Relaxed structures from a DFT study of CH3CHCH adsorbed on Si-terminated C49-TiSi2(021) (axes a < c < b)

They can include metastable forms and reference structures, such as a clean host or a free molecule. Learned potentials proposed many of the starting structures, and made any amorphous part.

A slab (C3H5Si60Ti30), relaxed in rev-vdW-DF2 with the first 50 atoms held:
98
Lattice="11.7086 0 0 -1.6479 11.592 0 0 0 25" pbc="T T F"
Si 1.822 2.099 6
Si 10.859 4.418 6
Si 8.188 6.736 6
Si 5.517 9.055 6
Si 2.845 11.373 6
Si 8.806 2.053 6.371
Si 6.135 4.371 6.371
Si 3.464 6.689 6.371
Si 0.793 9.008 6.371
Si 9.83 11.326 6.371
Ti 7.108 0.096 7.026
Ti 4.437 2.414 7.026
Ti 1.766 4.732 7.026
Ti -0.906 7.051 7.026
Ti 8.132 9.369 7.026
Ti 11.299 2.226 7.299
Ti 8.627 4.544 7.299
Ti 5.956 6.863 7.299
Ti 3.285 9.181 7.299
Ti 0.614 11.499 7.299
Si 9.6 0.269 7.954
Si 6.929 2.587 7.954
Si 4.258 4.906 7.954
Si 1.586 7.224 7.954
Si -1.085 9.543 7.954
Si 4.876 0.222 8.325
Si 2.205 2.541 8.325
Si -0.466 4.859 8.325
Si 8.571 7.177 8.325
Si 5.9 9.496 8.325
Si 0.732 0.844 9.162
Si 9.77 3.162 9.162
Si 7.098 5.481 9.162
Si 4.427 7.799 9.162
Si 1.756 10.117 9.162
Si 7.717 0.797 9.533
Si 5.045 3.115 9.533
Si 2.374 5.434 9.533
Si -0.297 7.752 9.533
Si 8.74 10.07 9.533
Ti 3.347 1.158 10.188
Ti 0.676 3.477 10.188
Ti 9.713 5.795 10.188
Ti 7.042 8.114 10.188
Ti 4.371 10.432 10.188
Ti 10.209 0.97 10.46
Ti 7.538 3.289 10.46
Ti 4.866 5.607 10.46
Ti 2.195 7.926 10.46
Ti -0.476 10.244 10.46
Si 5.85 1.335 11.131
Si 0.5 5.979 11.13
Si 9.537 8.291 11.133
Si 6.867 10.608 11.134
Si 3.177 3.663 11.152
Si 1.112 1.284 11.482
Si 10.175 3.636 11.504
Si 7.507 5.956 11.509
Si 4.839 8.267 11.511
Si 2.171 10.59 11.505
Si 8.703 1.941 12.32
Si 6.03 4.263 12.332
Si 3.368 6.566 12.323
Si 0.697 8.894 12.317
Si 9.723 11.205 12.331
Si 3.943 1.816 12.801
Si 1.244 4.16 12.822
Si 10.284 6.465 12.804
Si 7.618 8.777 12.806
Si 4.952 11.089 12.804
Ti 11.228 2.176 13.325
Ti 8.58 4.489 13.32
Ti 5.911 6.804 13.34
Ti 3.236 9.125 13.327
Ti 0.571 11.423 13.317
Ti 6.465 2.041 13.609
Ti 1.113 6.694 13.598
Ti 10.151 9.002 13.611
Ti 7.483 11.32 13.612
Ti 3.779 4.375 13.691
Si 2.007 2.297 14.254
Si 4.809 0.098 14.36
Si -0.58 4.777 14.364
Si 8.487 7.084 14.368
Si 5.824 9.398 14.369
Si 8.888 2.15 14.635
Si 6.253 4.467 14.639
Si 3.558 6.83 14.624
Si 0.868 9.109 14.632
Si 9.918 11.43 14.648
C 3.002 3.078 15.622
H 3.87 2.485 15.944
H 1.856 4.813 16.087
C 2.776 4.255 16.288
H 4.57 4.223 17.494
C 3.577 4.696 17.473
H 3.702 5.788 17.507
H 3.041 4.406 18.394

A slab (C3H5Si60Ti30), relaxed in rev-vdW-DF2 with the first 50 atoms held:
98
Lattice="11.7086 0 0 -1.6479 11.592 0 0 0 25" pbc="T T F"
Si 1.822 2.099 6
Si 10.859 4.418 6
Si 8.188 6.736 6
Si 5.517 9.055 6
Si 2.845 11.373 6
Si 8.806 2.053 6.371
Si 6.135 4.371 6.371
Si 3.464 6.689 6.371
Si 0.793 9.008 6.371
Si 9.83 11.326 6.371
Ti 7.108 0.096 7.026
Ti 4.437 2.414 7.026
Ti 1.766 4.732 7.026
Ti -0.906 7.051 7.026
Ti 8.132 9.369 7.026
Ti 11.299 2.226 7.299
Ti 8.627 4.544 7.299
Ti 5.956 6.863 7.299
Ti 3.285 9.181 7.299
Ti 0.614 11.499 7.299
Si 9.6 0.269 7.954
Si 6.929 2.587 7.954
Si 4.258 4.906 7.954
Si 1.586 7.224 7.954
Si -1.085 9.543 7.954
Si 4.876 0.222 8.325
Si 2.205 2.541 8.325
Si -0.466 4.859 8.325
Si 8.571 7.177 8.325
Si 5.9 9.496 8.325
Si 0.732 0.844 9.162
Si 9.77 3.162 9.162
Si 7.098 5.481 9.162
Si 4.427 7.799 9.162
Si 1.756 10.117 9.162
Si 7.717 0.797 9.533
Si 5.045 3.115 9.533
Si 2.374 5.434 9.533
Si -0.297 7.752 9.533
Si 8.74 10.07 9.533
Ti 3.347 1.158 10.188
Ti 0.676 3.477 10.188
Ti 9.713 5.795 10.188
Ti 7.042 8.114 10.188
Ti 4.371 10.432 10.188
Ti 10.209 0.97 10.46
Ti 7.538 3.289 10.46
Ti 4.866 5.607 10.46
Ti 2.195 7.926 10.46
Ti -0.476 10.244 10.46
Si 5.84 1.34 11.129
Si 3.173 3.653 11.132
Si 0.503 5.972 11.132
Si 6.868 10.611 11.132
Si 9.543 8.301 11.159
Si 1.144 1.312 11.511
Si 10.186 3.634 11.507
Si 7.481 5.923 11.484
Si 4.835 8.273 11.503
Si 2.162 10.594 11.507
Si 8.712 1.937 12.318
Si 6.03 4.253 12.333
Si 3.361 6.578 12.317
Si 0.69 8.901 12.334
Si 9.735 11.203 12.326
Si 3.924 1.825 12.805
Si 1.259 4.135 12.799
Si 10.294 6.455 12.798
Si 7.617 8.795 12.835
Si 4.935 11.115 12.786
Ti 11.251 2.168 13.329
Ti 8.586 4.467 13.319
Ti 5.884 6.814 13.325
Ti 3.239 9.128 13.309
Ti 0.569 11.445 13.339
Ti 6.458 2.05 13.612
Ti 3.789 4.367 13.611
Ti 1.124 6.678 13.601
Ti 7.475 11.325 13.601
Ti 10.158 9.01 13.704
Si 8.345 6.932 14.304
Si 5.752 9.415 14.321
Si 4.792 0.13 14.366
Si 2.127 2.445 14.367
Si -0.531 4.732 14.351
Si 8.884 2.149 14.634
Si 3.543 6.788 14.633
Si 0.933 9.109 14.642
Si 9.918 11.448 14.63
Si 6.223 4.476 14.65
H 10.418 7.093 15.619
C 9.472 7.658 15.603
H 7.383 9.364 16.348
C 9.446 8.712 16.48
H 10.385 8.906 17.019
C 8.258 9.438 17.008
H 8.464 10.5 17.207
H 7.987 8.975 17.976

A slab (C3H5Si60Ti30), relaxed in rev-vdW-DF2 with the first 50 atoms held:
98
Lattice="11.7086 0 0 -1.6479 11.592 0 0 0 25" pbc="T T F"
Si 1.822 2.099 6
Si 10.859 4.418 6
Si 8.188 6.736 6
Si 5.517 9.055 6
Si 2.845 11.373 6
Si 8.806 2.053 6.371
Si 6.135 4.371 6.371
Si 3.464 6.689 6.371
Si 0.793 9.008 6.371
Si 9.83 11.326 6.371
Ti 7.108 0.096 7.026
Ti 4.437 2.414 7.026
Ti 1.766 4.732 7.026
Ti -0.906 7.051 7.026
Ti 8.132 9.369 7.026
Ti 11.299 2.226 7.299
Ti 8.627 4.544 7.299
Ti 5.956 6.863 7.299
Ti 3.285 9.181 7.299
Ti 0.614 11.499 7.299
Si 9.6 0.269 7.954
Si 6.929 2.587 7.954
Si 4.258 4.906 7.954
Si 1.586 7.224 7.954
Si -1.085 9.543 7.954
Si 4.876 0.222 8.325
Si 2.205 2.541 8.325
Si -0.466 4.859 8.325
Si 8.571 7.177 8.325
Si 5.9 9.496 8.325
Si 0.732 0.844 9.162
Si 9.77 3.162 9.162
Si 7.098 5.481 9.162
Si 4.427 7.799 9.162
Si 1.756 10.117 9.162
Si 7.717 0.797 9.533
Si 5.045 3.115 9.533
Si 2.374 5.434 9.533
Si -0.297 7.752 9.533
Si 8.74 10.07 9.533
Ti 3.347 1.158 10.188
Ti 0.676 3.477 10.188
Ti 9.713 5.795 10.188
Ti 7.042 8.114 10.188
Ti 4.371 10.432 10.188
Ti 10.209 0.97 10.46
Ti 7.538 3.289 10.46
Ti 4.866 5.607 10.46
Ti 2.195 7.926 10.46
Ti -0.476 10.244 10.46
Si 5.845 1.337 11.131
Si 0.499 5.975 11.132
Si 9.536 8.292 11.133
Si 6.871 10.607 11.13
Si 3.18 3.661 11.159
Si 1.117 1.285 11.484
Si 10.178 3.641 11.507
Si 7.504 5.954 11.511
Si 4.842 8.268 11.507
Si 2.167 10.588 11.503
Si 8.706 1.943 12.319
Si 6.026 4.259 12.326
Si 3.373 6.573 12.334
Si 0.697 8.89 12.317
Si 9.728 11.206 12.333
Si 3.941 1.824 12.834
Si 1.248 4.145 12.799
Si 10.283 6.465 12.799
Si 7.621 8.778 12.805
Si 4.968 11.087 12.786
Ti 11.228 2.174 13.319
Ti 8.577 4.489 13.329
Ti 5.909 6.811 13.339
Ti 3.239 9.129 13.309
Ti 0.575 11.421 13.326
Ti 6.466 2.04 13.601
Ti 1.111 6.69 13.601
Ti 10.156 9.002 13.611
Ti 7.487 11.319 13.612
Ti 3.796 4.37 13.705
Si 4.817 0.064 14.32
Si 1.995 2.281 14.304
Si -0.583 4.777 14.352
Si 8.488 7.087 14.367
Si 5.821 9.4 14.366
Si 8.891 2.143 14.634
Si 6.244 4.476 14.63
Si 3.544 6.842 14.643
Si 0.879 9.1 14.633
Si 9.922 11.428 14.65
C 2.555 3.497 15.604
H 1.86 4.352 15.623
H 4.558 1.681 16.336
C 3.601 3.62 16.483
C 4.49 2.548 17.008
H 3.658 4.576 17.023
H 5.506 2.91 17.225
H 4.062 2.196 17.965

A slab (C3H5Si60Ti30), relaxed in rev-vdW-DF2 with the first 50 atoms held:
98
Lattice="11.7086 0 0 -1.6479 11.592 0 0 0 25" pbc="T T F"
Si 1.822 2.099 6
Si 10.859 4.418 6
Si 8.188 6.736 6
Si 5.517 9.055 6
Si 2.845 11.373 6
Si 8.806 2.053 6.371
Si 6.135 4.371 6.371
Si 3.464 6.689 6.371
Si 0.793 9.008 6.371
Si 9.83 11.326 6.371
Ti 7.108 0.096 7.026
Ti 4.437 2.414 7.026
Ti 1.766 4.732 7.026
Ti -0.906 7.051 7.026
Ti 8.132 9.369 7.026
Ti 11.299 2.226 7.299
Ti 8.627 4.544 7.299
Ti 5.956 6.863 7.299
Ti 3.285 9.181 7.299
Ti 0.614 11.499 7.299
Si 9.6 0.269 7.954
Si 6.929 2.587 7.954
Si 4.258 4.906 7.954
Si 1.586 7.224 7.954
Si -1.085 9.543 7.954
Si 4.876 0.222 8.325
Si 2.205 2.541 8.325
Si -0.466 4.859 8.325
Si 8.571 7.177 8.325
Si 5.9 9.496 8.325
Si 0.732 0.844 9.162
Si 9.77 3.162 9.162
Si 7.098 5.481 9.162
Si 4.427 7.799 9.162
Si 1.756 10.117 9.162
Si 7.717 0.797 9.533
Si 5.045 3.115 9.533
Si 2.374 5.434 9.533
Si -0.297 7.752 9.533
Si 8.74 10.07 9.533
Ti 3.347 1.158 10.188
Ti 0.676 3.477 10.188
Ti 9.713 5.795 10.188
Ti 7.042 8.114 10.188
Ti 4.371 10.432 10.188
Ti 10.209 0.97 10.46
Ti 7.538 3.289 10.46
Ti 4.866 5.607 10.46
Ti 2.195 7.926 10.46
Ti -0.476 10.244 10.46
Si 5.841 1.339 11.104
Si 3.172 3.657 11.135
Si 0.501 5.972 11.136
Si 9.541 8.289 11.133
Si 6.885 10.604 11.115
Si 1.131 1.313 11.525
Si 10.185 3.641 11.536
Si 7.513 5.955 11.502
Si 4.835 8.267 11.507
Si 2.142 10.578 11.505
Si 8.733 1.962 12.35
Si 6.051 4.255 12.328
Si 3.37 6.569 12.322
Si 0.683 8.896 12.332
Si 9.708 11.227 12.347
Si 4.964 11.056 12.694
Si 3.937 1.826 12.823
Si 1.258 4.137 12.82
Si 10.295 6.467 12.815
Si 7.626 8.779 12.786
Ti 5.913 6.801 13.307
Ti 3.232 9.117 13.339
Ti 11.239 2.17 13.393
Ti 8.56 4.516 13.353
Ti 0.564 11.457 13.38
Ti 6.503 1.97 13.543
Ti 3.81 4.359 13.616
Ti 1.123 6.689 13.608
Ti 10.139 9.014 13.616
Ti 7.391 11.329 13.592
Si 4.858 0.051 14.272
Si 5.798 9.304 14.298
Si 2.141 2.445 14.377
Si -0.515 4.795 14.387
Si 8.482 7.091 14.358
Si 6.242 4.464 14.642
Si 3.552 6.778 14.637
Si 0.85 9.094 14.652
Si 9.835 11.44 14.668
Si 8.904 2.347 14.792
C 7.691 0.993 15.224
H 8.163 0.022 15.532
C 6.255 0.978 15.677
H 5.865 2.007 15.823
H 4.674 10.734 16.859
C 5.99 0.185 16.963
H 4.922 0.182 17.225
H 6.554 0.645 17.791

A slab (C3H5Si60Ti30), relaxed in rev-vdW-DF2 with the first 50 atoms held:
98
Lattice="11.7086 0 0 -1.6479 11.592 0 0 0 25" pbc="T T F"
Si 1.822 2.099 6
Si 10.859 4.418 6
Si 8.188 6.736 6
Si 5.517 9.055 6
Si 2.845 11.373 6
Si 8.806 2.053 6.371
Si 6.135 4.371 6.371
Si 3.464 6.689 6.371
Si 0.793 9.008 6.371
Si 9.83 11.326 6.371
Ti 7.108 0.096 7.026
Ti 4.437 2.414 7.026
Ti 1.766 4.732 7.026
Ti -0.906 7.051 7.026
Ti 8.132 9.369 7.026
Ti 11.299 2.226 7.299
Ti 8.627 4.544 7.299
Ti 5.956 6.863 7.299
Ti 3.285 9.181 7.299
Ti 0.614 11.499 7.299
Si 9.6 0.269 7.954
Si 6.929 2.587 7.954
Si 4.258 4.906 7.954
Si 1.586 7.224 7.954
Si -1.085 9.543 7.954
Si 4.876 0.222 8.325
Si 2.205 2.541 8.325
Si -0.466 4.859 8.325
Si 8.571 7.177 8.325
Si 5.9 9.496 8.325
Si 0.732 0.844 9.162
Si 9.77 3.162 9.162
Si 7.098 5.481 9.162
Si 4.427 7.799 9.162
Si 1.756 10.117 9.162
Si 7.717 0.797 9.533
Si 5.045 3.115 9.533
Si 2.374 5.434 9.533
Si -0.297 7.752 9.533
Si 8.74 10.07 9.533
Ti 3.347 1.158 10.188
Ti 0.676 3.477 10.188
Ti 9.713 5.795 10.188
Ti 7.042 8.114 10.188
Ti 4.371 10.432 10.188
Ti 10.209 0.97 10.46
Ti 7.538 3.289 10.46
Ti 4.866 5.607 10.46
Ti 2.195 7.926 10.46
Ti -0.476 10.244 10.46
Si 5.851 1.332 11.132
Si 3.175 3.658 11.125
Si 0.497 5.979 11.131
Si 9.537 8.29 11.14
Si 6.861 10.61 11.141
Si 1.11 1.28 11.484
Si 10.177 3.642 11.507
Si 7.517 5.966 11.514
Si 4.838 8.278 11.517
Si 2.163 10.582 11.509
Si 8.706 1.95 12.32
Si 6.052 4.27 12.318
Si 3.374 6.578 12.328
Si 0.702 8.891 12.324
Si 9.716 11.206 12.334
Si 3.954 1.851 12.719
Si 1.249 4.195 12.789
Si 10.294 6.467 12.821
Si 7.616 8.787 12.82
Si 4.986 11.107 12.795
Ti 11.241 2.183 13.333
Ti 8.586 4.501 13.336
Ti 5.913 6.813 13.339
Ti 0.563 11.436 13.344
Ti 3.243 9.145 13.362
Ti 6.46 2.054 13.584
Ti 3.811 4.36 13.582
Ti 1.129 6.68 13.608
Ti 10.17 9.018 13.621
Ti 7.481 11.334 13.611
Si 1.991 2.304 14.221
Si 4.691 0.128 14.396
Si -0.542 4.761 14.368
Si 8.489 7.093 14.364
Si 5.805 9.425 14.366
Si 8.884 2.158 14.638
Si 6.24 4.454 14.632
Si 3.557 6.77 14.644
Si 0.907 9.074 14.639
Si 9.903 11.455 14.651
C 3.225 0.75 15.423
C 3.002 2.182 15.866
H 3.924 2.789 15.875
H 2.744 0.032 16.104
H 1.264 1.804 17.126
C 2.209 2.369 17.152
H 1.965 3.43 17.312
H 2.796 2.014 18.015
